Relaxed point defects in SnGe2O6 (C2/c)

Each is one defect in a periodic cell, named by the atoms that it adds and removes. Nearby atoms may have rearranged, and its site needn't be the most stable one. Unless it was free, the lattice is the bulk crystal's, which may come from another functional.

One interstitial Ga atom (GaGe16O48Sn8, charge +3), loosely relaxed in r2SCAN:
73
Lattice="-9.9923 0 0.1738 -1.7813 9.0602 5.3143 1.7813 9.0602 -5.3143" pbc="T T T"
O -4.608 8.997 -5.031
O -7.386 8.192 -4.324
Ge -1.717 8.305 -4.025
Sn 1.337 9.97 -3.989
Ge -5.601 8.304 -3.781
O -0.301 11.024 -3.659
O -5.244 6.623 -3.56
O 0.066 8.196 -3.479
O -2.712 9.005 -2.779
O -0.463 4.731 -2.371
O -5.439 9.288 -2.359
O -0.492 13.564 -2.336
O -8.285 6.806 -1.852
O -3.227 5.184 -1.847
O -8.237 9.616 -1.796
O -3.237 14.294 -1.828
O -2.91 11.638 -1.433
Sn -4.5 3.613 -1.271
Ge -7.532 5.265 -1.267
Sn 0.375 8.182 -1.277
Ge -2.578 9.928 -1.305
Ge -7.526 14.413 -1.342
Sn -4.6 12.675 -1.217
Ge -1.571 14.33 -1.219
O -6.19 2.574 -1.057
Ge -1.576 5.355 -1.146
Ge -6.549 9.851 -1.123
O -1.2 7.041 -0.921
O -6.204 11.534 -0.847
O -5.864 5.232 -0.66
O -0.878 9.754 -0.708
O -5.874 14.245 -0.64
O -0.817 15.871 -0.637
O -8.612 4.506 -0.148
O -3.674 9.229 -0.124
O -8.639 13.796 -0.113
O -6.387 8.742 0.216
O -1.37 4.361 0.277
O -1.451 13.841 0.505
O -4.146 3.846 0.79
O -4.149 12.97 0.823
O -9.112 8.422 0.884
O -3.791 6.522 1.133
O -3.858 15.684 1.076
O -8.8 1.963 1.167
O -8.85 11.148 1.208
Ge -3.457 8.228 1.286
Sn -0.445 9.992 1.324
Ge -8.355 12.795 1.294
Ge -8.412 3.656 1.386
Ge -2.473 3.657 1.442
Sn -5.442 5.437 1.413
Sn -5.441 14.547 1.414
Ge -7.428 8.224 1.535
Ge -2.526 12.796 1.532
Ga -10.432 15.496 1.5
O -2.032 11.149 1.614
O -7.095 6.519 1.693
O -1.773 8.425 1.938
O -6.74 3.847 2.038
O -6.733 12.97 2.004
O -9.43 13.836 2.324
O -9.515 4.354 2.554
O -4.496 8.753 2.603
O -7.208 9.23 2.941
O -10.002 9.752 3.529
O -9.685 7.038 3.742
O -4.675 11.538 3.678
Ge -4.33 9.854 3.949
Sn -11.258 8.183 4.098
Ge -8.301 9.924 4.125
O -2.642 9.62 4.619
O -5.443 9.284 5.178

One interstitial Ga atom (GaGe16O48Sn8, charge +1), loosely relaxed in r2SCAN:
73
Lattice="-9.9923 0 0.1738 -1.7813 9.0602 5.3143 1.7813 9.0602 -5.3143" pbc="T T T"
O -4.567 8.906 -5.114
O -7.317 8.232 -4.378
Ge -1.703 8.338 -4.038
Sn 1.326 9.984 -3.996
Ge -5.561 8.356 -3.781
O -0.303 11.061 -3.62
O -5.205 6.68 -3.457
O 0.017 8.373 -3.449
O -2.798 8.976 -2.825
O -7.756 13.302 -2.587
O -5.423 9.46 -2.432
O -0.416 4.571 -2.307
O -0.471 13.61 -2.3
O -8.208 6.733 -2.008
O -3.191 5.195 -1.81
O -8.183 9.611 -1.805
O -3.266 14.283 -1.807
O -2.919 11.612 -1.463
Sn 0.429 8.118 -1.379
Ge -2.582 9.9 -1.35
Ge -7.538 5.229 -1.252
Ge -7.538 14.458 -1.285
Sn -4.481 3.626 -1.226
Sn -4.609 12.655 -1.181
Ge -1.599 14.371 -1.211
Ge -1.52 5.303 -1.141
Ge -6.523 9.84 -1.105
O -6.177 2.569 -1.023
O -1.154 6.992 -0.968
O -0.882 9.692 -0.782
O -6.179 11.498 -0.684
O -0.788 15.883 -0.655
O -5.867 5.219 -0.622
O -5.898 14.241 -0.582
O -3.686 9.208 -0.159
O -8.639 4.753 0.014
O -6.367 8.608 0.142
O -8.611 14.016 0.12
O -1.341 4.368 0.329
O -1.374 13.764 0.469
O -4.14 3.845 0.838
O -9.088 8.372 0.828
O -4.106 12.994 0.837
O -8.807 11.101 0.954
O -8.849 2.037 1.065
O -3.799 6.513 1.138
O -3.821 15.705 1.051
Ge -3.447 8.218 1.262
Ge -8.279 12.697 1.322
Ga -9.996 15.246 1.309
Ge -8.464 3.701 1.43
Sn -5.462 5.434 1.444
Sn -10.401 9.957 1.403
Ge -2.464 3.685 1.492
Ge -7.417 8.213 1.51
O -2.002 11.106 1.549
Ge -2.47 12.769 1.512
Sn -5.405 14.581 1.454
O -7.067 6.545 1.859
O -1.759 8.41 1.887
O -6.678 12.967 2.035
O -6.782 3.845 2.074
O -9.43 13.526 2.445
O -4.499 8.762 2.57
O -7.201 9.349 2.829
O -9.967 9.777 3.46
O -9.684 7.055 3.68
O -4.669 11.55 3.665
Ge -4.331 9.863 3.923
Sn -11.255 8.231 4.069
Ge -8.279 9.922 4.099
O -2.647 9.661 4.584
O -5.461 9.303 5.146

One interstitial Ga atom (GaGe16O48Sn8, charge +2, atomic moments summing to 0.8 μB), loosely relaxed in r2SCAN:
73
Lattice="-9.9923 0 0.1738 -1.7813 9.0602 5.3143 1.7813 9.0602 -5.3143" pbc="T T T"
O -7.317 8.221 -4.378
Ge -1.709 8.34 -4.031
Sn 1.323 9.984 -3.995
Ge -5.556 8.35 -3.787
O -0.298 11.066 -3.629
O -5.204 6.675 -3.466
O 0.017 8.376 -3.451
O -2.795 8.984 -2.817
O -7.756 13.31 -2.581
O -5.429 9.456 -2.443
O -0.418 4.566 -2.309
O -0.476 13.607 -2.303
O -8.215 6.728 -2.023
O -3.192 5.191 -1.815
O -8.182 9.604 -1.812
O -3.261 14.284 -1.803
O -2.926 11.612 -1.455
Sn 0.426 8.126 -1.388
Ge -7.543 5.229 -1.252
Ge -2.582 9.901 -1.341
Ge -7.54 14.461 -1.278
Sn -4.48 3.627 -1.226
Sn -4.61 12.656 -1.18
Ge -1.595 14.363 -1.209
Ge -1.519 5.304 -1.147
Ge -6.519 9.838 -1.113
O -6.172 2.568 -1.038
O -1.143 6.991 -0.98
O -0.879 9.693 -0.777
O -6.178 11.496 -0.696
O -5.873 5.216 -0.625
O -5.9 14.235 -0.577
O -0.77 15.871 -0.648
O -3.683 9.2 -0.155
O -8.636 4.749 0.015
O -6.37 8.608 0.132
O -8.611 14.02 0.13
O -6.354 17.971 0.194
O -1.342 4.383 0.33
O -1.375 13.773 0.474
O -4.142 3.853 0.832
O -9.085 8.375 0.813
O -4.104 12.996 0.834
O -8.808 11.105 0.963
O -8.86 2.042 1.072
O -3.826 15.707 1.062
O -3.803 6.515 1.155
Ge -3.449 8.22 1.271
Ge -8.283 12.699 1.33
Ga -9.997 15.238 1.306
Ge -8.469 3.705 1.437
Sn -5.462 5.432 1.445
Sn -10.4 9.952 1.402
Ge -2.463 3.69 1.485
Ge -7.414 8.212 1.502
O -1.995 11.107 1.538
Ge -2.469 12.766 1.512
Sn -5.403 14.578 1.455
O -7.067 6.544 1.847
O -1.758 8.411 1.899
O -6.681 12.967 2.035
O -6.784 3.851 2.08
O -9.434 13.535 2.442
O -4.491 8.766 2.582
O -7.203 9.343 2.822
O -9.965 9.77 3.455
O -9.689 7.055 3.69
O -4.667 11.552 3.676
Ge -4.331 9.866 3.934
Sn -11.254 8.233 4.072
Ge -8.275 9.921 4.091
O -2.643 9.648 4.594
O -5.46 9.303 5.153
